Relaxed surfaces of Ca8Y (I4/mmm)

Miller indices refer to the conventional cell with roughly a = 11.5 Å, c = 5.5 Å. A slab's termination, or an adsorbate's site, needn't be the most stable one. Unless it was free, the lattice is the bulk crystal's, which may come from another functional.

A (110) slab (16 Ca and 2 Y atoms), relaxed in r2SCAN:
18
Lattice="5.4823 0 0 2.7412 8.2835 0 0 0 29.0448" pbc="T T F"
Ca 5.482 2.71 7.718
Ca 2.741 5.573 7.718
Ca 2.741 0 7.773
Y 0 0 10.365
Ca 2.741 2.721 10.386
Ca 5.482 5.562 10.386
Ca 2.741 0 13.085
Ca 5.482 2.73 13.114
Ca 2.741 5.553 13.114
Ca 2.741 2.73 15.931
Ca 5.482 5.553 15.931
Ca 0 0 15.96
Y 2.741 0 18.68
Ca 5.482 2.721 18.659
Ca 2.741 5.562 18.659
Ca 0 0 21.272
Ca 2.741 2.71 21.327
Ca 5.482 5.573 21.327

A (301) slab (32 Ca and 4 Y atoms), relaxed in r2SCAN:
36
Lattice="11.6722 0 0 5.7937 10.1328 0 0 0 24.9118" pbc="T T F"
Ca 5.818 1.168 7.731
Ca 9.653 1.174 7.699
Ca 3.902 4.471 7.731
Ca 11.545 4.479 7.705
Ca 5.811 7.797 7.699
Ca 9.619 7.799 7.705
Ca 13.555 7.864 7.701
Ca 1.929 1.119 7.821
Y 7.722 4.48 7.945
Y 3.904 2.265 10.798
Ca 13.598 5.574 10.818
Ca 11.588 9.038 10.818
Ca 7.732 2.245 10.873
Ca 11.669 2.22 10.913
Ca 5.787 5.598 10.873
Ca 9.678 5.614 10.875
Ca 7.719 9.029 10.913
Ca 15.542 9.017 10.871
Ca 3.865 0.021 13.999
Ca 1.937 3.345 13.999
Ca 5.786 3.357 14.041
Ca 11.651 6.759 14.037
Ca 15.542 6.776 14.039
Ca 13.597 10.129 14.039
Ca 9.74 3.336 14.094
Ca 7.731 6.8 14.094
Y 17.425 10.109 14.114
Y 13.607 7.894 16.967
Ca 1.933 1.122 17.091
Ca 5.882 1.066 17.213
Ca 9.717 1.073 17.181
Ca 7.774 4.51 17.211
Ca 3.845 4.577 17.213
Ca 11.71 4.575 17.207
Ca 5.755 7.903 17.181
Ca 9.784 7.895 17.207

A (001) slab (32 Ca and 4 Y atoms), relaxed in r2SCAN:
36
Lattice="11.7146 0 0 0 11.7146 0 0 0 23.5235" pbc="T T F"
Ca 3.803 0 7.654
Ca 7.912 0 7.654
Ca 0 3.803 7.654
Ca 0 7.912 7.654
Ca 3.926 3.926 7.753
Ca 7.789 3.926 7.753
Ca 3.926 7.789 7.753
Ca 7.789 7.789 7.753
Y 0 0 8.063
Ca 1.941 1.941 10.44
Ca 9.774 1.941 10.44
Ca 5.857 1.965 10.362
Ca 1.965 5.857 10.362
Y 5.857 5.857 10.407
Ca 9.75 5.857 10.362
Ca 5.857 9.75 10.362
Ca 1.941 9.774 10.44
Ca 9.774 9.774 10.44
Y 0 0 13.116
Ca 3.916 3.916 13.084
Ca 7.798 3.916 13.084
Ca 3.916 7.798 13.084
Ca 7.798 7.798 13.084
Ca 3.893 0 13.162
Ca 7.822 0 13.162
Ca 0 3.893 13.162
Ca 0 7.822 13.162
Y 5.857 5.857 15.461
Ca 1.931 1.931 15.77
Ca 9.783 1.931 15.77
Ca 1.931 9.783 15.77
Ca 9.783 9.783 15.77
Ca 5.857 2.054 15.869
Ca 2.054 5.857 15.869
Ca 9.66 5.857 15.869
Ca 5.857 9.66 15.869

A (411) slab (40 Ca and 5 Y atoms), relaxed in r2SCAN:
45
Lattice="11.6722 0 0 2.0161 12.7759 0 0 0 27.0534" pbc="T T F"
Ca 1.906 3.24 7.779
Ca 9.757 3.217 7.809
Ca 5.872 3.337 7.828
Ca 3.821 0.057 8.473
Ca 7.831 0.062 8.509
Y 11.67 0.116 8.731
Ca 7.838 9.536 9.302
Ca 3.912 9.6 9.274
Ca 11.773 9.6 9.275
Ca 2.037 6.25 10.24
Ca 5.887 6.202 10.249
Ca 9.749 6.193 10.161
Y 7.83 2.942 10.954
Ca 3.948 2.988 11.048
Ca 11.675 2.994 11.065
Ca 3.968 12.485 11.844
Ca 7.886 12.496 11.786
Ca 11.74 12.51 11.839
Ca 5.876 9.142 12.633
Ca 2.006 9.192 12.702
Ca 9.824 9.176 12.66
Y 3.947 5.924 13.527
Ca 7.807 5.861 13.482
Ca 11.76 5.987 13.571
Ca 2.018 2.706 14.421
Ca 5.888 2.657 14.351
Ca 9.743 2.672 14.393
Ca 5.942 12.139 15.21
Ca 9.843 12.114 15.215
Ca 2.025 12.128 15.267
Ca 3.946 8.86 16.005
Ca 7.892 8.854 15.988
Y 11.737 8.906 16.1
Ca 2.008 5.647 16.804
Ca 5.858 5.598 16.813
Ca 9.818 5.655 16.893
Ca 3.983 2.249 17.779
Ca 7.794 2.249 17.779
Ca 11.729 2.313 17.751
Y 7.897 11.732 18.323
Ca 11.736 11.787 18.544
Ca 4.074 11.791 18.58
Ca 2.023 8.511 19.226
Ca 9.81 8.631 19.244
Ca 5.988 8.608 19.274
